Relaxed surfaces of SrLaFeSnO6 (Pc)

Miller indices refer to the conventional cell with roughly a = 5.7 Å, b = 5.7 Å, c = 9.9 Å, beta = 125.1°. A slab's termination, or an adsorbate's site, needn't be the most stable one. Unless it was free, the lattice is the bulk crystal's, which may come from another functional.

A (010) slab (8 Fe, 8 La, 48 O, 8 Sn and 8 Sr atoms), relaxed in r2SCAN:
80
Lattice="9.7656 0 0 -3.2739 9.2249 0 0 0 26.5772" pbc="T T F"
O 0.767 4.218 8.011
O 4.013 8.831 8.011
O 3.728 2.204 8.119
O 6.974 6.816 8.119
Sr 4.913 0.119 8.782
Sr -1.607 4.732 8.782
O 0.315 0.406 8.862
O 3.561 5.018 8.862
Sn 8.137 1.049 9.054
O 6.405 2.199 9.052
Fe 4.732 3.384 9.1
Sn 1.618 5.662 9.054
O -0.115 6.812 9.052
Fe -1.788 7.997 9.1
La 1.666 2.357 9.167
La 4.912 6.969 9.167
O -0.893 2.654 10.129
O 2.353 7.266 10.129
O 2.79 0.044 10.181
O 6.035 4.657 10.181
O 7.682 0.071 10.764
O 4.054 2.711 10.772
O 1.163 4.683 10.764
O -2.465 7.324 10.772
La 6.571 2.407 11.59
La 0.052 7.02 11.59
O 1.415 2.066 11.732
O 4.661 6.678 11.732
O 5.165 0.366 11.895
Sn 3.255 1.175 11.871
Fe 0.029 3.476 11.868
O -1.355 4.979 11.895
Sn 6.501 5.787 11.871
Fe 3.275 8.088 11.868
Sr 0.011 0.018 12.119
Sr 3.257 4.631 12.119
O 8.567 2.309 12.993
O 5.811 4.231 13.03
O 2.048 6.921 12.993
O -0.709 8.844 13.03
O 0.928 4.231 13.547
O 4.174 8.844 13.547
O 3.685 2.309 13.584
O 6.93 6.921 13.584
Sr 4.893 0.018 14.458
Sr -1.626 4.631 14.458
O 0.282 0.366 14.682
Sn 8.138 1.175 14.706
Fe 4.912 3.476 14.709
O 3.528 4.979 14.682
Sn 1.618 5.787 14.706
Fe -1.608 8.088 14.709
O 6.298 2.066 14.845
O -0.222 6.678 14.845
La 1.689 2.407 14.987
La 4.934 7.02 14.987
O 2.799 0.071 15.813
O -0.828 2.711 15.805
O 6.045 4.683 15.813
O 2.417 7.324 15.805
O 7.672 0.044 16.396
O 3.99 2.654 16.448
O 1.153 4.657 16.396
O -2.53 7.266 16.448
La 6.548 2.357 17.41
La 0.029 6.969 17.41
Sn 3.254 1.049 17.523
O 1.522 2.199 17.525
Fe -0.151 3.384 17.477
Sn 6.5 5.662 17.523
O 4.768 6.812 17.525
Fe 3.095 7.997 17.477
O 5.198 0.406 17.715
O -1.322 5.018 17.715
Sr 0.03 0.119 17.795
Sr 3.276 4.732 17.795
O 8.61 2.204 18.458
O 2.091 6.816 18.458
O 5.65 4.218 18.567
O -0.87 8.831 18.567

A (010) slab with OH added as an adsorbate (8 Fe, 1 H, 8 La, 49 O, 8 Sn and 8 Sr atoms, net moment 1 μB), relaxed in r2SCAN with the first 40 atoms held:
82
Lattice="9.7656 0 0 -3.2739 9.2249 0 0 0 26.5772" pbc="T T F"
O 0.767 4.218 6.761
O 4.013 8.831 6.761
O 3.728 2.204 6.869
O 6.974 6.816 6.869
Sr 4.913 0.119 7.532
Sr -1.607 4.732 7.532
O 0.315 0.406 7.612
O 3.561 5.018 7.612
Sn 8.137 1.049 7.804
O 6.405 2.199 7.802
Sn 1.618 5.662 7.804
O -0.115 6.812 7.802
La 1.666 2.357 7.917
Fe 4.732 3.384 7.85
La 4.912 6.969 7.917
Fe -1.788 7.997 7.85
O 2.79 0.044 8.931
O -0.893 2.654 8.879
O 6.035 4.657 8.931
O 2.353 7.266 8.879
O 7.682 0.071 9.514
O 4.054 2.711 9.522
O 1.163 4.683 9.514
O -2.465 7.324 9.522
La 6.571 2.407 10.34
La 0.052 7.02 10.34
O 1.415 2.066 10.482
O 4.661 6.678 10.482
O 5.165 0.366 10.645
Sn 3.255 1.175 10.621
Fe 0.029 3.476 10.618
O -1.355 4.979 10.645
Sn 6.501 5.787 10.621
Fe 3.275 8.088 10.618
Sr 0.011 0.018 10.869
Sr 3.257 4.631 10.869
O 8.567 2.309 11.743
O 2.048 6.921 11.743
O 5.811 4.231 11.78
O -0.709 8.844 11.78
O 3.7 2.295 12.323
O 0.917 4.23 12.302
O 6.944 6.924 12.328
O 4.168 8.859 12.309
Sr 4.886 0.046 13.249
Sr -1.626 4.629 13.199
O 0.261 0.356 13.447
O 3.537 4.968 13.382
Sn 8.132 1.192 13.463
Fe 4.903 3.463 13.476
Sn 1.626 5.77 13.454
Fe -1.596 8.122 13.454
O -0.215 6.693 13.607
O 6.312 2.074 13.658
La 4.926 6.981 13.668
La 1.709 2.401 13.758
O -0.805 2.72 14.528
O 2.444 7.315 14.511
O 2.783 0.082 14.611
O 6.043 4.715 14.567
O 3.99 2.646 15.133
O 7.658 0.01 15.183
O 1.223 4.679 15.171
O -2.527 7.322 15.195
La 0.081 7.074 16.095
Fe 3.197 8.025 16.137
O 1.452 2.178 16.215
Fe -0.171 3.402 16.198
Sn 6.584 5.725 16.225
O 4.711 6.852 16.196
O 5.228 0.216 16.26
La 6.429 2.362 16.281
Sn 3.245 1.114 16.376
O -1.233 5.098 16.401
Sr 0.043 0.155 16.531
Sr 3.357 4.644 16.646
O 8.534 2.242 17.18
O 2.29 6.964 17.161
O -0.868 8.804 17.325
O 5.766 4.4 17.368
O 4.029 2.322 17.829
H 3.981 1.923 18.703

A (010) slab with OH added as an adsorbate (8 Fe, 1 H, 8 La, 49 O, 8 Sn and 8 Sr atoms, net moment 1 μB), relaxed in r2SCAN with the first 40 atoms held:
82
Lattice="9.7656 0 0 -3.2739 9.2249 0 0 0 26.5772" pbc="T T F"
O 0.767 4.218 6.761
O 4.013 8.831 6.761
O 3.728 2.204 6.869
O 6.974 6.816 6.869
Sr 4.913 0.119 7.532
Sr -1.607 4.732 7.532
O 0.315 0.406 7.612
O 3.561 5.018 7.612
Sn 8.137 1.049 7.804
O 6.405 2.199 7.802
Sn 1.618 5.662 7.804
O -0.115 6.812 7.802
La 1.666 2.357 7.917
Fe 4.732 3.384 7.85
La 4.912 6.969 7.917
Fe -1.788 7.997 7.85
O 2.79 0.044 8.931
O -0.893 2.654 8.879
O 6.035 4.657 8.931
O 2.353 7.266 8.879
O 7.682 0.071 9.514
O 4.054 2.711 9.522
O 1.163 4.683 9.514
O -2.465 7.324 9.522
La 6.571 2.407 10.34
La 0.052 7.02 10.34
O 1.415 2.066 10.482
O 4.661 6.678 10.482
O 5.165 0.366 10.645
Sn 3.255 1.175 10.621
Fe 0.029 3.476 10.618
O -1.355 4.979 10.645
Sn 6.501 5.787 10.621
Fe 3.275 8.088 10.618
Sr 0.011 0.018 10.869
Sr 3.257 4.631 10.869
O 8.567 2.309 11.743
O 2.048 6.921 11.743
O 5.811 4.231 11.78
O -0.709 8.844 11.78
O 3.695 2.306 12.337
O 0.918 4.251 12.301
O 6.933 6.913 12.345
O 4.15 8.848 12.284
Sr -1.618 4.663 13.205
Sr 1.623 9.21 13.271
O 0.269 0.364 13.372
Sn 8.131 1.178 13.435
O 3.512 4.946 13.445
Fe 4.932 3.485 13.453
Sn 1.633 5.803 13.46
Fe -1.63 8.087 13.462
O 6.282 2.056 13.649
O -0.196 6.706 13.624
La 1.668 2.376 13.664
La 4.907 7.042 13.783
O 2.724 0.12 14.53
O -0.825 2.733 14.528
O 6.042 4.714 14.513
O 2.437 7.255 14.646
O 7.707 0.054 15.084
O 1.144 4.614 15.16
O -2.502 7.269 15.248
O 3.977 2.662 15.266
Fe -0.093 3.487 16.119
Sn 3.152 1.081 16.245
La 6.509 2.142 16.221
O 1.401 2.231 16.213
Sn 6.561 5.605 16.233
La 0.121 7.078 16.175
O 5.017 0.269 16.288
O -1.196 5.04 16.347
O 4.808 6.727 16.265
Sr 3.324 4.748 16.515
Fe 3.184 7.995 16.462
Sr 9.675 0.094 16.678
O 8.755 2.504 17.157
O 5.774 4.136 17.284
O 2.103 6.765 17.313
O -0.937 8.902 17.346
O 7.365 0.042 17.732
H 3.754 9.16 18.625

A (010) slab (8 Fe, 8 La, 48 O, 8 Sn and 8 Sr atoms), relaxed in HSE06+D4 with the first 40 atoms held:
80
Lattice="9.7656 0 0 -3.2739 9.2249 0 0 0 26.5772" pbc="T T F"
O 0.767 4.218 6.761
O 4.013 8.831 6.761
O 3.728 2.204 6.869
O 6.974 6.816 6.869
Sr 4.913 0.119 7.532
Sr -1.607 4.732 7.532
O 0.315 0.406 7.612
O 3.561 5.018 7.612
Sn 8.137 1.049 7.804
O 6.405 2.199 7.802
Sn 1.618 5.662 7.804
O -0.115 6.812 7.802
La 1.666 2.357 7.917
Fe 4.732 3.384 7.85
La 4.912 6.969 7.917
Fe -1.788 7.997 7.85
O 2.79 0.044 8.931
O -0.893 2.654 8.879
O 6.035 4.657 8.931
O 2.353 7.266 8.879
O 7.682 0.071 9.514
O 4.054 2.711 9.522
O 1.163 4.683 9.514
O -2.465 7.324 9.522
La 6.571 2.407 10.34
La 0.052 7.02 10.34
O 1.415 2.066 10.482
O 4.661 6.678 10.482
O 5.165 0.366 10.645
Sn 3.255 1.175 10.621
Fe 0.029 3.476 10.618
O -1.355 4.979 10.645
Sn 6.501 5.787 10.621
Fe 3.275 8.088 10.618
Sr 0.011 0.018 10.869
Sr 3.257 4.631 10.869
O 8.567 2.309 11.743
O 2.048 6.921 11.743
O 5.811 4.231 11.78
O -0.709 8.844 11.78
O 3.676 2.309 12.319
O 0.932 4.231 12.281
O 6.922 6.921 12.319
O 4.178 8.843 12.281
Sr 4.898 0.018 13.18
Sr -1.622 4.63 13.18
O 0.282 0.375 13.405
Sn 8.136 1.173 13.434
Fe 4.911 3.471 13.435
O 3.528 4.988 13.405
Sn 1.616 5.785 13.434
Fe -1.609 8.083 13.435
O 6.292 2.048 13.574
O -0.228 6.66 13.574
La 1.676 2.403 13.693
La 4.922 7.015 13.693
O 2.813 0.06 14.506
O -0.84 2.72 14.506
O 6.059 4.672 14.506
O 2.406 7.333 14.506
O 7.682 0.044 15.111
O 1.162 4.656 15.111
O 3.988 2.659 15.165
O -2.532 7.272 15.165
La 6.546 2.355 16.112
La 0.026 6.968 16.112
Sn 3.257 1.045 16.194
O 1.519 2.179 16.182
Fe -0.158 3.386 16.167
Sn 6.503 5.657 16.194
O 4.765 6.791 16.182
Fe 3.088 7.998 16.167
O 5.2 0.426 16.404
O -1.32 5.039 16.404
Sr 0.04 0.134 16.487
Sr 3.286 4.746 16.487
O 8.608 2.207 17.144
O 2.088 6.819 17.144
O 5.663 4.232 17.249
O -0.857 8.845 17.249

A (010) slab with OH added as an adsorbate (8 Fe, 1 H, 8 La, 49 O, 8 Sn and 8 Sr atoms, net moment 1 μB), relaxed in HSE06+D4 with the first 40 atoms held:
82
Lattice="9.7656 0 0 -3.2739 9.2249 0 0 0 26.5772" pbc="T T F"
O 0.767 4.218 6.761
O 4.013 8.831 6.761
O 3.728 2.204 6.869
O 6.974 6.816 6.869
Sr 4.913 0.119 7.532
Sr -1.607 4.732 7.532
O 0.315 0.406 7.612
O 3.561 5.018 7.612
Sn 8.137 1.049 7.804
O 6.405 2.199 7.802
Sn 1.618 5.662 7.804
O -0.115 6.812 7.802
La 1.666 2.357 7.917
Fe 4.732 3.384 7.85
La 4.912 6.969 7.917
Fe -1.788 7.997 7.85
O 2.79 0.044 8.931
O -0.893 2.654 8.879
O 6.035 4.657 8.931
O 2.353 7.266 8.879
O 7.682 0.071 9.514
O 4.054 2.711 9.522
O 1.163 4.683 9.514
O -2.465 7.324 9.522
La 6.571 2.407 10.34
La 0.052 7.02 10.34
O 1.415 2.066 10.482
O 4.661 6.678 10.482
O 5.165 0.366 10.645
Sn 3.255 1.175 10.621
Fe 0.029 3.476 10.618
O -1.355 4.979 10.645
Sn 6.501 5.787 10.621
Fe 3.275 8.088 10.618
Sr 0.011 0.018 10.869
Sr 3.257 4.631 10.869
O 8.567 2.309 11.743
O 2.048 6.921 11.743
O 5.811 4.231 11.78
O -0.709 8.844 11.78
O 3.697 2.294 12.306
O 0.924 4.229 12.285
O 6.934 6.924 12.315
O 4.172 8.86 12.293
Sr 4.89 0.052 13.229
Sr -1.622 4.626 13.171
O 0.265 0.365 13.415
Sn 8.134 1.189 13.443
Fe 4.903 3.461 13.449
O 3.536 4.979 13.354
Sn 1.622 5.767 13.432
Fe -1.6 8.119 13.426
O 6.314 2.062 13.648
O -0.223 6.675 13.582
La 4.91 6.977 13.627
La 1.702 2.395 13.716
O -0.795 2.726 14.471
O 6.048 4.718 14.506
O 2.424 7.321 14.47
O 2.795 0.068 14.566
O 3.984 2.647 15.084
O 1.232 4.676 15.137
O 4.392 9.223 15.142
O -2.536 7.329 15.175
La 0.069 7.079 16.038
O 1.449 2.163 16.14
Fe -0.177 3.405 16.136
O 4.69 6.832 16.116
Fe 3.189 8.019 16.077
O 5.237 0.222 16.21
La 6.419 2.349 16.24
Sn 6.586 5.714 16.15
Sn 3.243 1.112 16.311
O -1.233 5.111 16.334
Sr 0.049 0.168 16.483
Sr 3.368 4.647 16.58
O 8.528 2.245 17.11
O 2.29 6.979 17.101
O 5.771 4.401 17.291
O -0.86 8.809 17.26
O 4.022 2.314 17.763
H 3.966 1.921 18.636
